Relaxed structures from a DFT study of an O vacancy in amorphous In-Ga-Zn oxide (In:Ga:Zn = 2:1:2)

They can include metastable forms and reference structures, such as a clean host or a free molecule. Learned potentials proposed many of the starting structures, and made any amorphous part.

A periodic cell (Ga14In28O90Zn28, charge +2), relaxed in r2SCAN:
160
Lattice="12.6937 0 0 0 12.6937 0 0 0 12.6937" pbc="T T T"
Zn 12.164 4.3 0.044
O 10.045 0.317 0.18
In 10.537 9.165 0.224
O 3.969 6.397 0.328
Ga 5.743 6.602 0.506
O 8.844 10.528 0.52
O 0.412 12.55 0.548
O 6.91 8.174 0.578
In 2.772 4.763 1.078
O 2.299 8.833 1.14
In 1.223 10.61 1.107
O 2.821 1.771 1.154
Ga 4.662 2.052 1.316
In 11.6 1.172 1.426
O 4.701 3.874 1.478
O 5.921 11.285 1.482
In 12.346 7.232 1.636
Zn 7.213 9.787 1.615
Ga 9.146 12.04 1.569
In 8.138 2.88 1.726
O 12.078 9.729 1.687
O 11.893 5.084 1.754
O 10.133 7.755 1.808
O 1.673 6.44 2.047
In 8.267 6.972 2.007
O 8.004 0.804 2.116
O 6.327 6.173 2.216
O 10.159 2.699 2.295
In 4.135 10.775 2.457
O 5.125 1.006 2.748
Ga 2.82 7.821 2.707
O 4.472 8.769 2.659
O 10.627 12.262 2.739
O 2.226 11.396 2.809
In 2.007 1.802 3.045
O 2.261 3.869 2.977
Ga 10.723 4.326 2.965
Ga 6.555 12.449 2.952
O 0.002 1.673 3.087
O 8.08 11.255 3.074
O 7.155 3.661 3.277
O 9.293 5.509 3.254
O 7.556 8.539 3.348
In 5.261 4.671 3.396
Zn 11.447 10.511 3.373
In 0.943 5.276 3.697
O 12.28 7.051 3.733
O 3.85 6.389 3.803
Zn 10.345 7.222 3.946
In 5.716 7.644 3.891
In 9.309 0.605 4.056
O 5.235 11.505 4.156
O 2 8.549 4.325
O 10.411 9.121 4.431
O 11.905 4.205 4.474
In 8.597 9.959 4.622
Zn 1.862 10.703 4.601
O 7.238 0.839 4.764
Zn 11.974 2.198 4.796
O 4.952 2.985 4.779
In 4.676 0.799 4.893
O 2.617 1.016 4.863
Zn 6.931 2.786 4.957
O 6.402 5.945 5.04
Zn 12.673 8.566 4.969
O 12.618 10.619 4.977
O 10.047 2.204 5.07
Zn 8.25 5.389 5.067
O 9.599 11.932 5.649
O 1.269 5.82 5.707
O 9.911 6.231 5.705
In 3.013 7.279 5.734
O 4.93 8.298 5.801
O 7.222 10.446 6.043
O 3.027 10.868 6.101
O 12.621 0.965 6.155
Zn 4.015 3.767 6.205
In 5.054 10.424 6.153
O 7.887 3.776 6.337
In 11.844 5.471 6.272
Ga 1.664 1.483 6.399
O 2.085 3.28 6.547
Ga 9.501 2.918 6.619
O 12.013 7.662 6.58
In 11.601 11.76 6.567
In 7.568 12.503 6.577
O 5.347 12.682 6.736
Zn 6.072 6.934 6.764
O 3.645 5.622 6.946
O 7.873 7.686 7.204
In 10.003 7.714 7.215
O 10.808 3.917 7.388
Ga 1.899 4.943 7.361
Zn 2.124 10.21 7.631
O 8.568 1.621 7.734
O 5.118 3.292 7.719
O 2.266 8.215 7.685
O 9.904 9.677 7.814
O 2.357 0.948 8.024
In 7.791 9.671 8.014
O 0.286 10.825 8.022
O 0.402 5.653 8.238
Zn 0.403 7.662 8.154
O 5.651 10.105 8.195
Zn 4.154 12.682 8.307
In 6.994 3.016 8.356
O 7.967 11.803 8.505
O 10.933 12.305 8.555
O 5.865 6.503 8.67
Zn 1.179 12.306 8.946
Ga 9.548 0.624 9.03
In 4.657 4.922 8.971
O 9.854 6.503 9.046
Zn 7.804 6.605 8.998
Zn 11.228 10.244 9.144
Zn 2.211 2.513 9.228
O 2.678 4.468 9.174
O 2.98 11.298 9.161
O 5.688 0.962 9.438
In 10.326 4.361 9.36
Zn 2.975 7.915 9.385
O 8.199 4.326 9.451
O 11.998 8.31 9.621
O 0.426 3.171 9.655
O 7.454 8.567 9.877
Ga 6.905 12.374 9.897
O 10.391 2.17 9.959
In 5.613 9.412 10.103
O 5.669 3.62 10.386
In 0.996 5.133 10.352
O 8.494 0.403 10.628
O 0.51 0.455 10.591
Ga 12.162 2.005 10.602
Ga 10.913 7.082 10.611
O 1.844 7.092 10.706
O 3.155 1.761 10.761
Ga 4.955 2.004 10.835
O 3.816 8.867 10.846
O 11.508 5.272 10.887
Zn 2.917 10.696 10.974
Zn 0.57 8.598 11.102
O 10.854 10.576 11.141
O 6.195 11.188 11.071
Zn 7.293 4.291 11.275
Zn 7.78 7.708 11.572
O 9.619 7.83 11.616
O 1.087 10.34 11.606
Zn 9.291 11.598 11.567
Zn 12.309 11.706 11.583
Zn 9.524 1.906 11.804
O 6.813 6.025 11.83
In 2.103 0.716 12.219
O 1.373 4.46 12.302
O 12.108 7.693 12.334
Zn 2.882 7.788 12.326
O 11.713 2.445 12.359
O 5.48 1.355 12.494
O 8.359 3.243 12.451
Zn 5.275 12.077 12.522
O 3.336 11.702 12.592

A periodic cell (Ga14In28O90Zn28, charge +2), relaxed in HSE06:
160
Lattice="12.6937 0 0 0 12.6937 0 0 0 12.6937" pbc="T T T"
Zn 12.183 4.307 0.045
O 10.038 0.334 0.192
In 10.535 9.169 0.214
O 3.987 6.391 0.319
Ga 5.758 6.589 0.502
O 8.855 10.542 0.535
O 6.913 8.168 0.579
O 0.421 12.544 0.555
In 2.767 4.796 1.088
O 2.312 8.833 1.134
In 1.22 10.592 1.111
O 2.832 1.716 1.202
Ga 4.657 2.05 1.341
In 11.601 1.172 1.422
O 4.661 3.87 1.517
O 5.911 11.287 1.499
In 12.332 7.243 1.632
Zn 7.213 9.795 1.597
Ga 9.151 12.051 1.578
In 8.168 2.86 1.734
O 11.888 5.115 1.74
O 12.072 9.732 1.681
O 10.113 7.766 1.785
In 8.258 6.992 2.015
O 8.019 0.802 2.146
O 1.666 6.459 2.054
O 6.336 6.174 2.211
O 10.183 2.735 2.265
In 4.151 10.761 2.49
Ga 2.813 7.829 2.712
O 4.465 8.764 2.677
O 10.621 12.267 2.746
O 5.161 1.025 2.774
O 2.241 11.345 2.799
O 2.196 3.888 2.947
Ga 10.726 4.355 2.946
Ga 6.557 12.447 2.961
O 0.007 1.652 3.072
In 1.996 1.84 3.058
O 8.081 11.263 3.093
O 9.299 5.535 3.243
O 7.167 3.66 3.253
O 7.531 8.543 3.347
In 5.286 4.673 3.394
Zn 11.429 10.502 3.373
In 0.925 5.303 3.693
O 12.273 7.07 3.72
O 3.858 6.38 3.801
Zn 10.344 7.237 3.947
In 5.704 7.634 3.888
In 9.299 0.546 4.087
O 5.237 11.512 4.164
O 2.002 8.524 4.339
O 10.37 9.131 4.429
O 11.893 4.219 4.46
In 8.56 9.946 4.624
Zn 1.849 10.687 4.595
O 7.25 0.829 4.793
Zn 11.97 2.197 4.761
O 4.968 2.994 4.783
In 4.675 0.801 4.894
O 2.626 1.047 4.859
Zn 6.944 2.773 4.921
O 10.052 2.165 5.047
Zn 8.265 5.399 5.042
O 6.413 5.943 5.016
Zn 12.678 8.559 4.981
O 12.606 10.61 4.974
O 1.255 5.812 5.7
O 9.917 6.239 5.707
In 3.021 7.265 5.731
O 9.598 11.913 5.678
O 4.93 8.288 5.795
O 12.633 0.976 6.137
O 7.208 10.443 6.051
O 3.027 10.846 6.087
Zn 4.038 3.766 6.221
In 5.044 10.415 6.163
O 7.935 3.775 6.293
In 11.841 5.476 6.263
Ga 1.67 1.493 6.402
Ga 9.539 2.893 6.593
O 2.108 3.279 6.558
O 11.999 7.654 6.582
In 11.608 11.786 6.558
In 7.539 12.491 6.593
Zn 6.081 6.919 6.749
O 5.327 12.671 6.726
O 3.636 5.619 6.945
O 7.873 7.698 7.191
In 9.995 7.717 7.21
O 10.814 3.917 7.374
Ga 1.901 4.941 7.355
Zn 2.101 10.208 7.615
O 8.572 1.648 7.731
O 5.17 3.27 7.721
O 2.255 8.212 7.679
O 9.866 9.648 7.86
O 2.341 0.957 8.032
In 7.77 9.661 8.021
O 0.264 10.847 8.001
Zn 0.396 7.645 8.15
O 0.409 5.641 8.232
O 5.638 10.077 8.198
In 7.078 3.163 8.26
Zn 4.134 12.671 8.318
O 7.926 11.803 8.503
O 10.906 12.318 8.527
O 5.926 6.355 8.611
Zn 1.166 12.309 8.946
Ga 9.552 0.657 9.025
In 4.657 4.863 8.994
O 9.866 6.499 9.024
Zn 7.821 6.619 8.988
Zn 11.208 10.255 9.139
O 2.942 11.278 9.147
O 2.681 4.471 9.174
Zn 2.195 2.511 9.255
In 10.366 4.366 9.345
Zn 2.968 7.927 9.378
O 5.566 0.851 9.514
O 8.252 4.32 9.474
O 12.005 8.312 9.618
O 0.418 3.19 9.675
O 7.399 8.528 9.869
Ga 6.901 12.388 9.909
O 10.409 2.178 9.964
In 5.619 9.465 10.126
O 5.67 3.595 10.395
In 1.009 5.144 10.355
O 8.502 0.411 10.609
O 0.51 0.461 10.597
Ga 12.172 2.01 10.618
Ga 10.907 7.092 10.588
O 1.849 7.101 10.703
O 3.124 1.821 10.821
O 3.832 8.87 10.827
Ga 4.934 1.994 10.854
O 11.517 5.292 10.866
Zn 2.895 10.684 10.962
Zn 0.556 8.584 11.113
O 10.856 10.597 11.144
O 6.269 11.178 11.112
Zn 7.289 4.271 11.279
Zn 7.787 7.707 11.576
O 9.622 7.875 11.572
O 1.084 10.325 11.624
Zn 9.293 11.611 11.577
Zn 12.327 11.703 11.594
Zn 9.521 1.915 11.795
O 6.841 6.013 11.846
In 2.11 0.713 12.244
O 1.385 4.497 12.305
O 12.091 7.698 12.346
Zn 2.913 7.793 12.321
O 11.734 2.448 12.37
O 5.465 1.361 12.516
O 8.338 3.217 12.466
O 3.348 11.716 12.54
Zn 5.28 12.08 12.525

A periodic cell (Ga14In28O90Zn28), relaxed in r2SCAN:
160
Lattice="12.6937 0 0 0 12.6937 0 0 0 12.6937" pbc="T T T"
Zn 12.371 4.291 0.133
O 10.074 0.368 0.167
O 6.807 8.279 0.325
Zn 6.833 10.134 0.298
O 3.972 6.367 0.399
In 10.386 9.102 0.386
O 8.797 10.622 0.401
Ga 5.676 6.819 0.596
O 0.396 12.47 0.641
O 2.843 1.842 1.232
In 2.861 4.703 1.178
In 8.383 6.551 1.275
O 1.921 8.609 1.289
In 1.096 10.566 1.285
Ga 4.695 2.105 1.367
O 5.879 11.443 1.386
In 11.642 1.12 1.492
Ga 9.138 12.052 1.546
O 4.793 3.913 1.623
In 0.087 7.366 1.638
O 12.129 5.122 1.826
O 11.923 9.672 1.836
In 8.265 2.934 1.866
O 9.512 8.071 2.02
O 8.035 0.843 2.095
O 10.312 2.683 2.226
O 1.856 6.31 2.261
O 6.415 6.38 2.253
In 4.181 10.8 2.433
O 4.45 8.771 2.544
O 10.631 12.196 2.729
O 5.197 1.067 2.779
O 9.372 5.378 2.806
Ga 2.902 7.776 2.822
Ga 10.881 4.293 2.901
O 2.242 11.291 2.901
Ga 6.589 12.452 2.904
In 2.031 1.782 3.131
O 2.315 3.821 3.103
O 0.038 1.555 3.22
O 8.135 11.352 3.155
O 7.291 3.78 3.414
In 5.357 4.803 3.48
O 12.233 7.152 3.648
Zn 10.274 7.266 3.622
Zn 11.225 10.393 3.551
In 0.94 5.198 3.78
O 4.008 6.521 3.943
In 5.861 7.817 3.88
In 9.327 0.487 4.09
O 5.263 11.51 4.134
In 7.899 9.589 4.218
O 2.081 8.525 4.408
O 11.899 4.161 4.513
O 9.949 9.161 4.562
Zn 8.295 5.266 4.691
Zn 1.872 10.645 4.725
O 7.265 0.85 4.76
O 4.99 3.051 4.835
In 4.757 0.819 4.863
O 2.684 0.971 4.935
Zn 11.977 2.082 4.91
O 6.512 5.989 4.95
O 10.045 2.207 4.996
Zn 6.935 2.747 4.994
Zn 0.178 8.407 5.018
O 12.55 10.446 5.047
O 9.872 6.242 5.379
O 1.22 5.811 5.752
O 9.668 12.114 5.817
In 3.11 7.315 5.88
O 5.003 8.335 6.049
O 7.226 10.492 6.103
O 3.025 10.821 6.25
O 12.674 0.864 6.309
Zn 4.056 3.717 6.34
O 7.955 3.8 6.264
In 11.708 5.469 6.296
In 9.925 8.143 6.441
In 5.08 10.521 6.393
Ga 1.718 1.424 6.467
O 11.918 7.618 6.549
Ga 9.517 2.847 6.601
O 2.1 3.234 6.614
In 7.667 12.533 6.587
O 5.412 0.064 6.719
Zn 6.247 6.867 6.671
In 11.464 11.54 6.668
O 3.676 5.567 7.001
O 7.982 7.819 7.138
O 10.75 3.916 7.419
Ga 1.868 4.933 7.379
O 1.988 8.136 7.552
O 8.593 1.647 7.729
O 5.041 2.905 7.827
O 10.055 9.804 7.75
Zn 2.097 10.188 7.808
O 2.346 0.878 8.143
Zn 4.415 0.995 8.116
In 7.873 9.738 8.067
O 0.248 10.789 8.135
In 7 3.482 8.202
O 6.501 5.602 8.18
Zn 0.219 7.582 8.205
O 0.338 5.593 8.269
O 5.87 10.545 8.536
O 8.142 11.845 8.531
O 11.063 12.501 8.632
Zn 8.028 6.673 8.809
Zn 0.484 12.631 8.753
Ga 9.505 0.65 9.063
In 4.613 5.267 9.114
O 2.67 4.484 9.173
Zn 2.172 2.537 9.303
O 9.829 6.308 9.305
Zn 2.813 7.938 9.307
Zn 11.283 10.037 9.251
In 10.375 4.239 9.477
O 3.133 9.933 9.453
O 4.566 7.258 9.6
O 5.541 0.79 9.704
O 0.375 3.157 9.733
O 8.314 3.88 9.714
O 7.308 8.44 9.725
O 11.897 8.174 9.763
Ga 6.727 12.077 9.761
In 5.254 9.229 10.077
O 10.422 2.12 10.201
In 1.034 5.166 10.383
O 5.55 3.813 10.454
O 0.478 0.416 10.646
O 8.395 0.362 10.622
Ga 12.176 2.002 10.79
Ga 10.83 6.931 10.809
O 1.79 7.18 10.8
O 3.11 1.919 10.878
Ga 4.929 2.138 10.871
O 11.583 5.182 11.053
Zn 0.481 8.561 11.214
O 10.847 10.485 11.176
O 6.291 11.065 11.249
Zn 7.255 4.247 11.331
Zn 2.907 10.519 11.274
Zn 7.658 7.631 11.36
Zn 9.374 11.66 11.488
Zn 12.324 11.64 11.64
Zn 9.158 1.803 11.771
O 1.023 10.262 11.815
O 4.234 9.181 11.904
O 9.464 7.498 11.952
In 1.989 0.846 12.291
O 1.531 4.608 12.336
O 7.102 5.902 12.312
Zn 2.968 7.809 12.336
Zn 5.154 12.248 12.375
O 5.495 1.494 12.522
O 11.952 7.686 12.473
O 12.341 2.366 12.583
O 8.343 3.271 12.585
O 3.265 11.889 12.602

A periodic cell (Ga14In28O90Zn28), relaxed in HSE06:
160
Lattice="12.6937 0 0 0 12.6937 0 0 0 12.6937" pbc="T T T"
Zn 12.369 4.306 0.127
O 10.071 0.372 0.186
O 6.797 8.289 0.335
Zn 6.841 10.149 0.296
O 3.985 6.367 0.404
In 10.399 9.094 0.386
O 8.815 10.62 0.414
Ga 5.686 6.819 0.595
O 0.409 12.47 0.64
In 2.846 4.73 1.182
O 2.851 1.771 1.263
In 8.368 6.55 1.304
O 1.921 8.601 1.296
In 1.099 10.556 1.278
Ga 4.684 2.105 1.388
O 5.862 11.441 1.397
In 11.642 1.118 1.486
In 0.095 7.37 1.642
Ga 9.145 12.047 1.56
O 4.743 3.912 1.656
O 12.119 5.138 1.821
O 11.923 9.688 1.828
In 8.275 2.902 1.866
O 9.526 8.05 1.996
O 8.047 0.829 2.114
O 10.315 2.694 2.215
O 1.852 6.315 2.277
O 6.412 6.383 2.255
In 4.2 10.779 2.469
O 4.446 8.763 2.562
O 10.622 12.199 2.743
O 5.239 1.096 2.798
O 9.367 5.385 2.813
Ga 2.9 7.773 2.836
Ga 10.874 4.303 2.886
O 2.258 11.239 2.888
Ga 6.591 12.451 2.905
In 2.01 1.794 3.132
O 2.243 3.82 3.062
O 0.033 1.526 3.211
O 8.126 11.343 3.162
O 7.288 3.773 3.382
In 5.368 4.805 3.48
O 12.23 7.166 3.637
Zn 10.272 7.272 3.622
Zn 11.223 10.388 3.553
In 0.915 5.204 3.777
O 4.015 6.516 3.948
In 5.859 7.811 3.882
In 9.322 0.457 4.109
O 5.268 11.529 4.133
In 7.876 9.598 4.238
O 2.081 8.502 4.425
O 11.877 4.166 4.5
O 9.92 9.156 4.558
Zn 8.299 5.269 4.691
Zn 1.867 10.622 4.72
O 7.284 0.847 4.78
O 4.999 3.061 4.843
In 4.759 0.826 4.858
O 2.695 0.998 4.921
Zn 11.974 2.074 4.891
O 6.514 5.987 4.941
O 10.05 2.171 5.004
Zn 6.944 2.746 4.966
Zn 0.177 8.388 5.035
O 12.542 10.437 5.054
O 9.87 6.253 5.385
O 1.177 5.788 5.747
O 9.669 12.092 5.828
In 3.123 7.317 5.885
O 4.998 8.338 6.05
O 7.21 10.499 6.111
O 7.967 3.788 6.25
O 3.032 10.804 6.24
O 0.003 0.868 6.297
In 11.693 5.466 6.287
Zn 4.067 3.72 6.353
In 9.915 8.155 6.435
In 5.076 10.52 6.417
Ga 1.735 1.431 6.465
Ga 9.524 2.837 6.594
O 2.112 3.236 6.614
O 11.893 7.607 6.555
In 7.663 12.528 6.592
O 5.407 0.072 6.709
Zn 6.252 6.874 6.661
In 11.478 11.563 6.663
O 3.657 5.573 6.991
O 7.978 7.837 7.133
O 10.736 3.926 7.417
Ga 1.862 4.931 7.371
O 1.979 8.124 7.54
O 8.601 1.648 7.722
O 5.069 2.923 7.843
O 10.028 9.787 7.767
Zn 2.084 10.175 7.795
O 2.36 0.893 8.139
Zn 4.444 1.005 8.124
In 7.864 9.743 8.073
O 0.24 10.808 8.126
In 7.019 3.509 8.177
O 6.495 5.603 8.173
Zn 0.213 7.557 8.198
O 0.345 5.581 8.272
O 5.866 10.529 8.532
O 8.121 11.852 8.528
O 11.064 12.531 8.601
Zn 8.016 6.697 8.799
Zn 0.474 12.651 8.752
Ga 9.511 0.664 9.054
In 4.617 5.258 9.118
O 2.677 4.492 9.168
Zn 11.277 10.024 9.243
Zn 2.184 2.542 9.316
O 9.808 6.295 9.307
Zn 2.813 7.929 9.297
O 3.135 9.919 9.428
In 10.355 4.244 9.471
O 4.566 7.246 9.569
O 5.545 0.8 9.728
O 8.302 3.872 9.71
O 7.3 8.438 9.728
O 0.393 3.16 9.752
O 11.9 8.166 9.76
Ga 6.745 12.1 9.784
In 5.248 9.21 10.048
O 10.432 2.136 10.194
In 1.041 5.162 10.38
O 5.527 3.836 10.491
O 0.478 0.431 10.649
O 8.426 0.355 10.611
Ga 12.181 2.016 10.799
Ga 10.823 6.932 10.784
O 1.79 7.175 10.793
O 3.112 1.93 10.899
Ga 4.928 2.153 10.89
O 11.581 5.19 11.029
Zn 0.472 8.541 11.225
O 10.868 10.498 11.167
Zn 7.252 4.249 11.342
Zn 2.91 10.501 11.25
O 6.306 11.081 11.254
Zn 7.675 7.668 11.385
Zn 9.398 11.662 11.508
Zn 12.355 11.634 11.636
Zn 9.174 1.805 11.764
O 1.034 10.243 11.823
O 9.488 7.547 11.917
O 4.241 9.164 11.862
In 2.009 0.829 12.292
O 1.531 4.622 12.338
O 7.133 5.915 12.333
Zn 2.979 7.801 12.332
Zn 5.155 12.254 12.381
O 5.479 1.506 12.54
O 11.958 7.682 12.495
O 3.271 11.889 12.541
O 12.304 2.379 12.589
O 8.313 3.237 12.594

A periodic cell (Ga14In28O90Zn28), relaxed in r2SCAN:
160
Lattice="12.6937 0 0 0 12.6937 0 0 0 12.6937" pbc="T T T"
Zn 12.191 4.314 0.1
O 10.011 0.286 0.197
In 10.439 9.105 0.234
Zn 6.816 9.92 0.232
O 3.903 6.313 0.282
O 8.786 10.499 0.326
Ga 5.656 6.635 0.454
O 6.984 8.019 0.472
O 0.359 12.556 0.533
O 2.755 1.684 1.199
Ga 4.584 1.958 1.249
In 2.754 4.765 1.193
O 2.425 9.033 1.347
In 1.067 10.656 1.286
O 5.738 11.158 1.278
O 4.63 3.777 1.45
In 11.545 1.11 1.5
Ga 9.084 11.896 1.557
In 12.217 7.141 1.717
O 11.724 5.034 1.785
O 11.954 9.697 1.776
In 7.99 2.79 1.873
O 10.041 7.779 1.903
O 7.954 0.643 2.089
O 6.315 6.049 2.067
O 1.588 6.496 2.071
In 8.173 7.001 2.106
In 4.04 10.523 2.371
O 10.049 2.533 2.53
O 5.214 0.921 2.616
Ga 6.487 12.174 2.709
O 10.543 12.166 2.732
Ga 2.752 7.832 2.839
O 4.538 8.576 2.785
O 2.042 3.789 2.931
O 7.98 11.029 2.937
O 2.226 11.451 2.889
In 1.926 1.705 3.069
In 5.95 4.184 3.086
Ga 10.671 4.233 3.077
O 12.63 1.434 3.271
O 9.202 5.395 3.288
Zn 11.273 10.442 3.474
In 1.01 5.302 3.815
O 12.218 7.007 3.814
O 7.567 7.962 3.872
In 9.322 0.717 4
O 3.506 6.48 3.997
Zn 10.263 7.194 4.007
O 5.216 11.411 4.032
In 5.554 7.326 4.12
O 1.877 8.708 4.346
O 11.931 4.13 4.525
In 8.325 9.795 4.53
O 5.026 2.96 4.605
O 10.259 9.091 4.637
In 4.782 0.78 4.672
Zn 1.81 10.791 4.708
O 7.368 1.068 4.834
O 6.281 5.464 4.811
O 2.725 1.058 4.878
Zn 12.662 8.546 5.005
O 12.505 10.597 5.043
Zn 12.137 2.088 5.051
Zn 8.183 5.534 5.165
O 10.253 1.952 5.338
O 9.453 11.826 5.49
Zn 6.726 2.764 5.589
O 9.928 6.183 5.728
O 1.248 5.778 5.833
In 2.847 7.437 5.809
O 4.9 8.302 6.016
Zn 4.335 4.044 6.083
O 7.14 10.426 6.091
O 2.969 10.874 6.241
O 8.083 3.913 6.342
In 11.872 5.419 6.315
In 5.006 10.516 6.26
Ga 2.033 1.637 6.506
In 7.624 12.516 6.491
O 5.435 12.678 6.529
O 0.276 1.175 6.588
O 2.47 3.419 6.624
O 12.002 7.621 6.614
In 11.16 11.237 6.61
Ga 9.581 2.893 6.694
O 3.799 5.778 6.88
In 10.002 7.775 7.096
O 7.915 7.778 7.162
O 5.513 2.788 7.259
Zn 5.421 6.963 7.364
O 10.916 3.897 7.461
Ga 2.168 5.02 7.494
O 2.013 8.295 7.543
O 8.517 1.802 7.827
O 10.046 9.764 7.829
Zn 2.031 10.352 7.839
Zn 4.646 1.089 7.913
In 7.813 9.693 8.041
O 2.723 1.091 8.13
O 0.158 10.898 8.102
Zn 0.353 7.587 8.21
O 10.896 12.606 8.283
Zn 0.163 0.221 8.383
In 7.061 3.544 8.389
O 0.623 5.637 8.379
O 6.373 5.58 8.373
O 8.143 11.861 8.414
O 5.862 10.579 8.47
Zn 7.962 6.615 8.822
Ga 9.448 0.705 9.016
O 9.976 6.524 8.969
O 4.617 7.408 9.222
Zn 2.347 2.606 9.327
O 2.986 4.608 9.34
Zn 2.8 8.022 9.295
Zn 11.409 10.075 9.271
In 10.478 4.319 9.434
O 3.134 9.983 9.45
O 5.602 0.756 9.581
O 8.435 4.321 9.74
O 12.063 8.243 9.74
O 7.288 8.446 9.748
Ga 6.766 12.049 9.686
O 0.536 3.198 9.789
In 4.87 5.444 9.922
In 5.291 9.301 10.016
O 10.441 2.156 10.097
O 5.798 3.528 10.317
O 0.434 0.456 10.445
In 1.166 5.194 10.441
O 8.421 0.364 10.575
Ga 10.896 7.033 10.633
Ga 12.199 2.053 10.741
Ga 5.012 1.959 10.856
O 11.593 5.287 10.936
O 1.967 7.221 10.858
O 3.191 2.011 10.965
O 10.876 10.556 11.116
O 6.394 11.025 11.192
Zn 0.592 8.528 11.283
Zn 2.929 10.473 11.265
Zn 7.384 4.228 11.411
Zn 7.686 7.526 11.365
O 6.388 5.944 11.53
Zn 9.33 11.638 11.474
Zn 12.378 11.682 11.516
O 9.525 7.709 11.613
Zn 9.314 1.786 11.783
O 1.036 10.277 11.828
O 4.421 9.143 11.88
In 2.006 0.791 12.164
Zn 5.183 12.102 12.332
O 1.378 4.551 12.387
O 12.002 7.673 12.427
O 5.552 1.337 12.497
O 11.937 2.417 12.529
Zn 3.027 7.941 12.474
O 3.281 11.882 12.479
O 8.424 3.225 12.595

A periodic cell (Ga14In28O90Zn28), relaxed in HSE06:
160
Lattice="12.6937 0 0 0 12.6937 0 0 0 12.6937" pbc="T T T"
Zn 12.202 4.304 0.086
O 10.012 0.294 0.212
In 10.447 9.102 0.245
Zn 6.829 9.932 0.244
O 3.918 6.329 0.329
O 8.805 10.504 0.345
Ga 5.677 6.614 0.444
O 6.977 8.024 0.473
O 0.375 12.547 0.536
O 2.758 1.656 1.229
In 2.753 4.793 1.202
Ga 4.579 1.957 1.261
In 1.071 10.636 1.285
O 5.726 11.154 1.289
O 2.432 9.024 1.352
In 11.555 1.1 1.497
O 4.603 3.772 1.481
Ga 9.087 11.906 1.57
In 12.194 7.105 1.717
O 11.693 5.029 1.755
O 11.94 9.73 1.768
In 7.998 2.776 1.87
O 10.03 7.773 1.896
O 6.359 6.008 2.027
O 7.955 0.64 2.099
O 1.57 6.501 2.088
In 8.169 7.003 2.11
In 4.051 10.511 2.397
O 10.048 2.537 2.529
O 5.226 0.927 2.624
Ga 6.486 12.178 2.711
O 10.536 12.187 2.745
Ga 2.735 7.838 2.85
O 4.521 8.574 2.822
O 2.023 3.823 2.923
O 7.976 11.034 2.943
O 2.231 11.395 2.888
In 1.919 1.763 3.078
In 5.965 4.168 3.075
Ga 10.671 4.234 3.066
O 12.638 1.448 3.256
O 9.21 5.403 3.289
Zn 11.258 10.45 3.474
In 1.023 5.327 3.835
O 12.203 7.004 3.807
O 7.531 7.967 3.85
In 9.328 0.718 4.015
O 3.48 6.488 4.011
Zn 10.253 7.205 4.009
O 5.215 11.421 4.032
In 5.533 7.319 4.132
O 1.857 8.689 4.364
O 11.934 4.145 4.508
In 8.295 9.78 4.513
O 5.045 2.951 4.608
O 10.224 9.103 4.618
In 4.768 0.78 4.663
Zn 1.794 10.765 4.709
O 7.39 1.055 4.844
O 6.274 5.465 4.773
O 2.725 1.094 4.865
Zn 12.136 2.082 5.044
Zn 12.643 8.534 5.014
Zn 8.184 5.508 5.136
O 12.481 10.582 5.054
O 10.256 1.964 5.334
O 9.454 11.83 5.497
Zn 6.735 2.74 5.594
O 9.912 6.197 5.729
O 1.222 5.783 5.846
In 2.842 7.443 5.818
O 4.89 8.303 6.013
Zn 4.34 4.037 6.084
O 7.13 10.413 6.079
O 2.971 10.855 6.234
O 8.088 3.909 6.328
In 11.847 5.424 6.28
In 5.001 10.517 6.262
Ga 2.048 1.66 6.509
In 7.615 12.485 6.469
O 5.435 12.677 6.508
O 0.296 1.207 6.593
O 2.474 3.441 6.607
O 11.975 7.607 6.622
In 11.135 11.21 6.613
Ga 9.587 2.9 6.692
O 3.79 5.784 6.874
In 9.987 7.761 7.118
O 7.914 7.799 7.167
O 5.537 2.793 7.263
Zn 5.398 6.965 7.372
O 10.907 3.928 7.457
Ga 2.171 5.024 7.497
O 2.005 8.278 7.551
O 8.534 1.832 7.839
O 10.035 9.752 7.83
Zn 2.023 10.337 7.833
Zn 4.681 1.087 7.915
In 7.806 9.699 8.036
O 2.76 1.129 8.118
O 0.144 10.895 8.094
Zn 0.343 7.561 8.206
O 10.881 12.605 8.254
Zn 0.139 0.215 8.366
In 7.076 3.553 8.38
O 0.653 5.633 8.405
O 6.376 5.575 8.364
O 8.125 11.872 8.393
O 5.868 10.57 8.462
Zn 7.94 6.638 8.817
Ga 9.453 0.714 9.002
O 9.954 6.526 8.976
O 4.629 7.401 9.23
Zn 2.358 2.604 9.349
O 3.007 4.613 9.347
Zn 2.814 8.022 9.301
Zn 11.405 10.058 9.271
In 10.472 4.323 9.43
O 3.143 9.981 9.43
O 5.606 0.75 9.599
O 8.44 4.309 9.734
O 12.057 8.228 9.743
O 7.286 8.454 9.748
Ga 6.782 12.056 9.695
O 0.556 3.203 9.814
In 4.888 5.434 9.905
In 5.294 9.305 10.003
O 10.458 2.162 10.095
O 5.8 3.523 10.311
O 0.435 0.459 10.438
In 1.189 5.195 10.445
O 8.451 0.345 10.56
Ga 10.885 7.03 10.629
Ga 12.211 2.052 10.742
Ga 5.012 1.96 10.864
O 11.585 5.289 10.919
O 1.972 7.225 10.862
O 3.194 2.013 10.989
O 10.897 10.559 11.118
Zn 2.925 10.47 11.245
O 6.408 11.029 11.19
Zn 0.578 8.508 11.292
Zn 7.388 4.223 11.401
Zn 7.69 7.554 11.375
O 6.39 5.944 11.515
Zn 9.359 11.638 11.493
Zn 12.413 11.673 11.515
O 9.533 7.727 11.612
Zn 9.322 1.783 11.774
O 4.415 9.152 11.846
O 1.049 10.254 11.837
In 2.016 0.792 12.183
Zn 5.187 12.1 12.334
O 1.388 4.58 12.394
O 3.287 11.898 12.427
O 5.539 1.342 12.507
O 11.96 2.403 12.533
O 11.996 7.673 12.451
Zn 3.05 7.943 12.476
O 8.405 3.2 12.594
